Relaxed point defects in Sc4TiN4 (I4/m)

Each is one defect in a periodic cell, named by the atoms that it adds and removes. Nearby atoms may have rearranged, and its site needn't be the most stable one. Unless it was free, the lattice is the bulk crystal's, which may come from another functional.

One Ti vacancy (N32Sc32Ti7), relaxed in r2SCAN:
71
Lattice="-7.0151 7.0151 0 7.0151 0 8.9996 14.0302 14.0302 17.9992" pbc="T T T"
Sc -4.847 7.779 2.208
N -1.494 4.184 2.265
Sc 1.331 2.739 4.497
N 0.671 4.986 4.493
N -2.029 6.344 4.493
Ti 0 7.015 4.542
Sc -2.739 8.346 4.503
Ti 3.508 3.508 6.736
N -1.494 11.2 6.734
N 4.19 1.458 6.766
Sc 0.764 4.847 6.791
N 2.825 5.557 6.766
Sc 2.168 7.779 6.791
Sc -0.764 9.183 6.791
N 6.252 2.223 9
Sc 5.644 4.287 9
Sc 2.69 5.728 9
N 4.998 6.373 9
Ti 7.015 7.015 9
N 2.223 7.779 9
Sc 4.287 8.386 9
Sc 1.287 9.705 9
N 0.643 12.013 9
N 8.474 2.825 11.234
N 5.557 11.205 11.234
Sc 7.768 4.839 11.252
Sc 4.839 6.263 11.252
N 4.184 8.509 11.265
Sc 6.263 9.192 11.252
Ti 3.508 10.523 11.263
N 2.831 12.537 11.265
Sc 2.177 14.783 11.252
Sc 9.754 5.684 13.503
N 9.044 7.686 13.492
N 6.344 9.044 13.492
Sc 8.346 9.754 13.503
Sc 5.684 11.292 13.496
N 7.686 12.001 13.506
N 4.986 13.359 13.506
Sc 4.277 15.361 13.496
Sc 11.854 6.263 15.747
N 11.2 8.509 15.734
Ti 10.523 10.523 15.736
Sc 7.768 11.854 15.747
N 9.846 12.537 15.734
Sc 9.192 14.783 15.747
Sc 6.263 16.207 15.747
N 8.474 9.84 15.765
N 5.557 18.22 15.765
N 13.388 9.032 17.999
Sc 12.743 11.34 17.999
Sc 9.743 12.659 17.999
N 11.807 13.267 17.999
N 9.032 14.673 17.999
Sc 11.34 15.318 17.999
Sc 8.386 16.758 17.999
N 7.779 18.822 17.999
Sc 14.794 11.862 20.208
Sc 11.862 13.266 20.208
N 11.205 15.489 20.233
Sc 13.266 16.198 20.208
N 9.84 19.587 20.233
N 15.524 9.846 20.265
Ti 10.523 17.538 20.263
Sc 16.769 12.699 22.496
Ti 14.03 14.03 22.457
N 16.059 14.701 22.506
N 13.359 16.059 22.506
Sc 12.699 18.307 22.502
N 15.524 16.861 24.734
Sc 18.877 13.266 24.79

One Sc vacancy (N32Sc31Ti8), relaxed in r2SCAN:
71
Lattice="-7.0151 7.0151 0 7.0151 0 8.9996 14.0302 14.0302 17.9992" pbc="T T T"
N -1.447 4.167 2.229
Sc -4.862 7.82 2.212
Sc 1.333 2.74 4.53
N 0.67 4.994 4.5
N -2.034 6.341 4.498
Sc -2.741 8.344 4.505
N 4.191 1.477 6.747
Ti 3.52 3.494 6.743
N 2.844 5.524 6.747
Sc 0.767 4.846 6.76
Sc 2.153 7.82 6.788
Sc -0.715 9.182 6.786
N -1.447 11.183 6.77
N 6.277 1.965 9
Sc 5.756 4.241 9
Sc 2.762 5.638 9
N 4.978 6.349 9
Ti 6.986 7.033 9
Ti 0.067 7.133 9
N 2.038 7.574 9
Sc 4.211 8.364 9
N 0.62 12.184 9
Sc 7.796 4.812 11.234
Sc 4.839 6.243 11.245
N 4.16 8.502 11.233
Sc 6.237 9.197 11.243
Ti 3.468 10.513 11.249
N 2.829 12.542 11.235
Sc 2.176 14.793 11.247
N 5.547 11.205 11.254
N 8.561 2.865 11.39
Sc 9.758 5.687 13.511
Ti 7.015 7.012 13.493
N 9.054 7.683 13.497
N 6.342 9.047 13.496
Sc 8.348 9.755 13.47
Sc 5.686 11.284 13.499
N 7.686 12.009 13.499
N 4.981 13.356 13.501
Ti 7.015 14.027 13.506
Sc 4.274 15.36 13.494
N 8.561 9.88 15.609
N 5.547 18.22 15.745
Sc 11.854 6.243 15.754
N 11.175 8.502 15.766
Ti 10.483 10.513 15.75
Sc 7.796 11.827 15.765
N 9.844 12.542 15.764
Sc 9.191 14.793 15.752
Sc 6.237 16.212 15.756
N 13.337 9.063 17.999
Sc 12.694 11.311 17.999
Sc 9.725 12.675 17.999
N 11.976 13.351 17.999
N 9.052 14.711 17.999
Sc 11.273 15.348 17.999
Sc 8.341 16.772 17.999
N 7.7 18.995 17.999
N 15.514 9.853 20.234
Sc 14.797 11.862 20.239
Sc 11.857 13.261 20.242
Sc 13.315 16.197 20.213
N 11.206 15.507 20.252
Ti 10.535 17.524 20.256
N 9.86 19.554 20.251
Sc 16.773 12.702 22.488
N 16.069 14.698 22.502
N 13.357 16.062 22.503
Sc 12.701 18.299 22.499
Sc 18.872 13.261 24.756
N 15.514 16.868 24.764

One N vacancy (N31Sc32Ti8, net moment 0.9 μB), relaxed in r2SCAN:
71
Lattice="-7.0151 7.0151 0 7.0151 0 8.9996 14.0302 14.0302 17.9992" pbc="T T T"
N -1.451 4.179 2.251
Sc -4.833 7.762 2.257
Sc 1.34 2.737 4.505
N 0.676 4.977 4.504
N -2.029 6.346 4.502
Ti -0.001 7.022 4.506
Sc -2.745 8.351 4.501
Sc 0.769 4.845 6.749
N 2.842 5.545 6.749
Sc 2.183 7.762 6.742
N -1.451 11.195 6.748
N 4.174 1.474 6.751
Ti 3.513 3.505 6.752
Sc -0.759 9.185 6.753
N 6.346 2.037 9
Sc 5.629 4.246 9
Sc 2.754 5.672 9
N 5.018 6.347 9
N 2.04 7.678 9
Sc 4.263 8.358 9
Sc 1.355 9.674 9
N 8.486 2.832 11.242
Sc 4.863 6.25 11.244
N 4.181 8.487 11.247
Ti 3.493 10.524 11.243
N 2.827 12.553 11.239
Sc 2.164 14.782 11.245
Sc 7.776 4.841 11.316
Sc 6.248 9.2 11.25
N 5.537 11.199 11.251
Sc 9.771 5.677 13.506
N 9.048 7.684 13.499
N 6.345 9.047 13.497
Sc 8.355 9.752 13.495
Sc 5.675 11.284 13.495
N 7.691 11.992 13.496
N 4.986 13.361 13.497
Sc 4.271 15.366 13.499
Sc 7.776 11.857 15.683
Sc 6.248 16.215 15.749
N 5.537 18.214 15.748
Sc 11.878 6.25 15.755
N 11.196 8.487 15.752
N 8.486 9.847 15.756
Ti 10.508 10.524 15.755
N 9.842 12.553 15.76
Sc 9.179 14.782 15.754
Ti 14.003 7.099 17.999
N 13.35 9.084 17.999
Sc 12.698 11.283 17.999
Sc 9.814 12.709 17.999
N 11.968 13.351 17.999
Ti 14.02 14.01 17.999
N 9.02 14.687 17.999
Sc 11.283 15.372 17.999
Sc 8.358 16.795 17.999
N 7.692 19.007 17.999
N 15.506 9.853 20.246
Sc 11.86 13.271 20.25
N 11.19 15.504 20.248
Sc 13.271 16.201 20.246
Ti 10.528 17.535 20.247
N 9.857 19.575 20.25
Sc 14.799 11.86 20.25
Sc 16.786 12.692 22.492
Ti 14.03 14.037 22.492
N 16.063 14.699 22.5
N 13.36 16.062 22.502
Sc 12.691 18.299 22.503
Sc 18.875 13.271 24.748
N 15.506 16.868 24.752
